Relaxed surfaces of InMg4 (P21/m)

Miller indices refer to the conventional cell with roughly a = 5.5 Å, b = 5.2 Å, c = 8.4 Å, beta = 109.1°. A slab's termination, or an adsorbate's site, needn't be the most stable one. Unless it was free, the lattice is the bulk crystal's, which may come from another functional.

A (010) slab (4 In and 16 Mg atoms), relaxed in RPBE:
20
Lattice="5.6063 0 0 -2.8205 8.0415 0 0 0 22.2434" pbc="T T F"
Mg 0.898 4.836 7.108
Mg -1.934 6.42 7.094
Mg 0.921 8.03 7.133
In 0.937 1.616 7.15
Mg 3.727 3.21 7.152
Mg 1.855 0.001 9.787
Mg 4.71 1.622 9.795
Mg 1.886 3.212 9.793
Mg -0.977 4.842 9.799
In 1.822 6.418 9.827
In 0.964 1.623 12.416
Mg 3.762 3.199 12.445
Mg -1.924 6.419 12.449
Mg 0.9 4.829 12.451
Mg 0.93 8.04 12.456
Mg 1.865 0.012 15.11
Mg 4.719 1.622 15.15
Mg 1.888 3.205 15.135
Mg -0.942 4.831 15.091
In 1.848 6.426 15.093

A (010) slab with N added as an adsorbate (4 In, 16 Mg and 1 N atoms), relaxed in RPBE with the first 10 atoms held:
21
Lattice="5.6063 0 0 2.7858 8.0415 0 0 0 22.2434" pbc="T T F"
Mg 3.673 6.42 5.844
In 0.937 1.616 5.9
Mg 3.727 3.21 5.902
Mg 6.504 4.836 5.858
Mg 6.527 8.03 5.883
Mg 1.855 0.001 8.537
Mg 4.71 1.622 8.545
Mg 1.886 3.212 8.543
Mg 4.63 4.842 8.549
In 7.428 6.418 8.577
In 0.957 1.618 11.096
Mg 6.492 4.85 11.128
Mg 6.505 8.028 11.148
Mg 3.655 6.453 11.164
Mg 3.78 3.166 11.429
N 3.828 3.166 13.5
In 7.34 6.47 13.811
Mg 4.595 8.026 13.837
Mg 4.83 1.497 13.906
Mg 1.873 3.233 13.899
Mg 4.647 4.945 13.879

A (010) slab with N added as an adsorbate (4 In, 16 Mg and 1 N atoms), relaxed in RPBE with the first 10 atoms held:
21
Lattice="5.6063 0 0 2.7858 8.0415 0 0 0 22.2434" pbc="T T F"
Mg 3.673 6.42 5.844
In 0.937 1.616 5.9
Mg 3.727 3.21 5.902
Mg 6.504 4.836 5.858
Mg 6.527 8.03 5.883
Mg 1.855 0.001 8.537
Mg 4.71 1.622 8.545
Mg 1.886 3.212 8.543
Mg 4.63 4.842 8.549
In 7.428 6.418 8.577
Mg 3.781 0.001 11.077
In 0.957 1.638 11.065
Mg 6.493 4.868 11.177
Mg 3.702 6.478 11.231
Mg 3.718 3.165 11.534
Mg 2.582 1.147 13.718
N 3.695 3.041 13.671
Mg 4.67 4.95 13.822
In 7.468 6.838 13.84
Mg 5.341 1.891 14.052
Mg 1.961 3.925 14.286
